Relaxed structures: R-3m RbHoS2(11-20) on Pnma GeSe(100)

2 cells of RbHoS2(11-20) on 6 of GeSe(100), with [1-10-1] along [010]; the film is strained by +2.9% and −4.8% in the plane and −0.2% along its normal. The learned potential PET-MAD placed the film on the substrate, for up to three pairs of terminations. DFT then relaxed up to 6 Å on each side of the interface, with the rest of the substrate held and the rest of the film rigid, and the same atoms of each slab alone.

The interface (60 Ge, 18 Ho, 18 Rb, 36 S and 60 Se atoms), relaxed in r2SCAN+rVV10:
192
Lattice="-7.5709 0 0 -3.7854 -13.7133 0 0 0 57.6" pbc="T T F"
Ge -8.523 -10.894 6.75
Ge -4.737 -10.894 6.75
Ge -8.523 -6.323 6.75
Ge -4.737 -6.323 6.75
Ge -4.738 -1.752 6.75
Ge -0.952 -1.752 6.75
Se -6.628 -9.177 6.962
Se -2.842 -9.177 6.962
Se -6.628 -4.606 6.962
Se -2.842 -4.606 6.962
Se -6.628 -0.035 6.962
Se -2.842 -0.035 6.962
Se -8.519 -11.452 9.223
Se -4.734 -11.452 9.223
Se -8.519 -6.88 9.223
Se -4.734 -6.88 9.223
Se -4.734 -2.309 9.223
Se -0.948 -2.309 9.223
Ge -10.412 -13.161 9.438
Ge -6.627 -13.161 9.438
Ge -6.627 -8.59 9.438
Ge -2.841 -8.59 9.438
Ge -6.627 -4.019 9.438
Ge -2.841 -4.019 9.438
Ge -8.517 -9.674 12.266
Ge -4.732 -9.674 12.266
Ge -8.517 -5.103 12.266
Ge -4.732 -5.103 12.266
Ge -4.732 -0.531 12.266
Ge -0.946 -0.531 12.266
Se -10.41 -11.376 12.534
Se -6.625 -11.376 12.534
Se -6.625 -6.805 12.534
Se -2.839 -6.805 12.534
Se -6.624 -2.234 12.534
Se -2.839 -2.234 12.534
Se -8.517 -13.662 14.762
Se -4.732 -13.662 14.762
Se -8.517 -9.091 14.762
Se -4.732 -9.091 14.762
Se -8.517 -4.519 14.762
Se -4.732 -4.519 14.762
Ge -10.41 -11.959 15.03
Ge -6.625 -11.959 15.03
Ge -6.625 -7.388 15.03
Ge -2.839 -7.388 15.03
Ge -6.624 -2.817 15.03
Ge -2.839 -2.817 15.03
Ge -8.517 -10.896 17.718
Ge -4.732 -10.896 17.718
Ge -8.517 -6.325 17.718
Ge -4.732 -6.325 17.718
Ge -4.732 -1.754 17.718
Ge -0.946 -1.754 17.718
Se -6.625 -9.194 17.986
Se -2.839 -9.194 17.986
Se -6.625 -4.623 17.986
Se -2.839 -4.623 17.986
Se -6.625 -0.052 17.986
Se -2.839 -0.052 17.986
Se -8.517 -11.479 20.214
Se -4.732 -11.479 20.214
Se -8.517 -6.908 20.214
Se -4.732 -6.908 20.214
Se -4.732 -2.337 20.214
Se -0.946 -2.337 20.214
Ge -10.41 -13.182 20.482
Ge -6.625 -13.182 20.482
Ge -6.624 -8.611 20.482
Ge -2.839 -8.611 20.482
Ge -6.624 -4.04 20.482
Ge -2.839 -4.04 20.482
Ge -8.517 -9.674 23.17
Ge -4.732 -9.674 23.17
Ge -8.517 -5.103 23.17
Ge -4.732 -5.103 23.17
Ge -4.732 -0.531 23.17
Ge -0.946 -0.531 23.17
Se -10.41 -11.376 23.438
Se -6.625 -11.376 23.438
Se -6.625 -6.805 23.438
Se -2.839 -6.805 23.438
Se -6.624 -2.234 23.438
Se -2.839 -2.234 23.438
Se -8.517 -13.662 25.667
Se -4.732 -13.662 25.667
Se -8.517 -9.091 25.667
Se -4.732 -9.091 25.667
Se -8.517 -4.519 25.667
Se -4.732 -4.519 25.667
Ge -10.41 -11.959 25.934
Ge -6.625 -11.959 25.934
Ge -6.625 -7.388 25.934
Ge -2.839 -7.388 25.934
Ge -6.624 -2.817 25.934
Ge -2.839 -2.817 25.934
Ge -4.72 -6.21 28.581
Ge -4.639 -1.698 28.618
Ge -4.675 -10.902 28.667
Ge -8.499 -6.316 28.687
Se -10.36 -13.66 28.848
Ge -0.993 -1.649 28.808
Se -2.699 -9.266 28.873
Se -6.638 -4.577 28.871
Ge -8.404 -10.974 29.027
Se -2.804 -0.047 29.042
Se -6.594 -9.189 29.054
Se -2.798 -4.553 29.069
Se -4.677 -6.941 31.049
Se -4.62 -11.337 31.124
Se -4.789 -2.267 31.113
Ge -10.482 -13.124 31.239
Se -8.482 -6.857 31.163
Ge -2.75 -8.677 31.415
Ge -6.572 -4.151 31.431
Ge -6.607 -8.505 31.45
Ge -2.972 -3.931 31.501
Se -0.911 -2.391 31.519
Se -8.462 -11.424 31.719
Ge -6.418 -13.051 32.268
S -5.622 -11.887 34.246
Rb -4.638 -6.458 34.203
Rb -10.287 -13.577 34.343
S -9.491 -8.235 34.312
S -3.664 -1.308 34.301
Ho -7.607 -10.024 34.376
S -7.425 -4.903 34.355
Ho -1.751 -3.138 34.486
Rb -3.74 -10.047 36.181
S -6.45 -8.489 36.203
Ho -8.433 -6.583 36.163
Rb -5.568 -3.144 36.246
Ho -6.573 -13.495 36.275
S -8.569 -11.592 36.277
S -2.866 -4.707 36.293
S -0.732 -1.591 36.355
Rb -4.653 -6.617 38.233
Rb -10.33 -13.435 38.319
S -5.514 -11.891 38.279
Ho -7.501 -10.01 38.31
S -9.466 -8.15 38.278
S -7.397 -5.053 38.294
Ho -1.798 -3.192 38.348
S -3.801 -1.305 38.315
Ho -6.541 -13.457 40.29
S -8.547 -11.612 40.292
Rb -3.703 -10.025 40.291
S -6.43 -8.44 40.29
Ho -8.434 -6.601 40.29
S -2.869 -4.755 40.292
Rb -5.596 -3.168 40.291
S -0.752 -1.583 40.29
Rb -10.328 -13.453 42.297
S -5.484 -11.868 42.297
Ho -7.487 -10.029 42.296
S -9.493 -8.184 42.298
Rb -4.65 -6.597 42.297
S -7.376 -5.012 42.297
Ho -1.809 -3.172 42.296
S -3.815 -1.327 42.298
Ho -6.541 -13.457 44.303
S -8.547 -11.612 44.304
Rb -3.703 -10.025 44.303
S -6.43 -8.44 44.303
Ho -8.434 -6.601 44.303
S -2.869 -4.755 44.304
Rb -5.596 -3.168 44.303
S -0.752 -1.583 44.303
Rb -10.326 -13.455 46.321
Ho -7.486 -10.028 46.258
Rb -4.647 -6.598 46.321
Ho -1.808 -3.172 46.258
S -5.512 -11.898 46.352
S -9.462 -8.158 46.354
S -7.405 -5.041 46.352
S -3.784 -1.301 46.354
S -8.604 -11.656 48.321
S -6.366 -8.401 48.315
S -2.926 -4.8 48.321
S -0.688 -1.545 48.315
Ho -6.537 -13.458 48.522
Rb -3.698 -10.028 48.458
Ho -8.429 -6.601 48.522
Rb -5.591 -3.172 48.458
Ho -7.482 -10.03 50.006
Ho -1.804 -3.174 50.006
S -5.594 -11.761 50.456
S -9.372 -8.3 50.453
S -7.486 -4.904 50.456
S -3.694 -1.444 50.453
Rb -10.325 -13.458 50.781
Rb -4.646 -6.602 50.781

The strained slab of R-3m RbHoS2(11-20) alone (18 Ho, 18 Rb and 36 S atoms), relaxed in r2SCAN+rVV10:
72
Lattice="-7.5709 0 0 -3.7854 -13.7133 0 0 0 30.24" pbc="T T F"
Rb -10.319 -13.459 6.655
Rb -4.642 -6.6 6.658
S -5.614 -11.771 7.016
S -9.351 -8.299 7.018
S -7.507 -4.914 7.018
S -3.673 -1.443 7.018
Ho -7.482 -10.034 7.474
Ho -1.804 -3.178 7.474
Ho -6.536 -13.463 8.926
Ho -8.429 -6.607 8.926
Rb -3.697 -10.034 9.001
Rb -5.59 -3.177 9.004
S -8.588 -11.65 9.14
S -6.377 -8.418 9.141
S -2.91 -4.794 9.14
S -0.699 -1.561 9.141
Rb -10.322 -13.462 11.119
S -5.519 -11.912 11.087
S -9.447 -8.156 11.086
Rb -4.643 -6.607 11.12
S -7.411 -5.056 11.087
S -3.769 -1.299 11.087
Ho -7.483 -10.035 11.191
Ho -1.805 -3.178 11.191
Ho -6.536 -13.464 13.116
S -8.542 -11.619 13.118
Rb -3.698 -10.032 13.117
S -6.425 -8.447 13.116
Ho -8.428 -6.607 13.116
S -2.864 -4.762 13.118
Rb -5.591 -3.175 13.117
S -0.747 -1.59 13.116
Rb -10.323 -13.46 15.123
S -5.479 -11.875 15.123
Ho -7.482 -10.036 15.122
S -9.488 -8.19 15.124
Rb -4.645 -6.603 15.123
S -7.371 -5.018 15.123
Ho -1.804 -3.179 15.122
S -3.81 -1.334 15.124
Ho -6.536 -13.464 17.129
S -8.542 -11.619 17.13
Rb -3.698 -10.032 17.129
S -6.425 -8.447 17.129
Ho -8.428 -6.607 17.129
S -2.864 -4.762 17.13
Rb -5.591 -3.175 17.129
S -0.747 -1.59 17.129
Rb -10.321 -13.462 19.147
Ho -7.481 -10.035 19.084
Rb -4.642 -6.605 19.147
Ho -1.803 -3.178 19.084
S -5.507 -11.904 19.178
S -9.457 -8.164 19.18
S -7.4 -5.047 19.178
S -3.779 -1.308 19.18
S -8.599 -11.663 21.147
S -6.361 -8.408 21.141
S -2.921 -4.806 21.147
S -0.683 -1.551 21.141
Ho -6.532 -13.464 21.348
Rb -3.693 -10.035 21.284
Ho -8.424 -6.608 21.348
Rb -5.586 -3.178 21.284
Ho -7.477 -10.037 22.832
Ho -1.799 -3.18 22.832
S -5.589 -11.768 23.282
S -9.367 -8.307 23.279
S -7.481 -4.911 23.282
S -3.689 -1.45 23.279
Rb -10.32 -13.465 23.607
Rb -4.641 -6.608 23.607
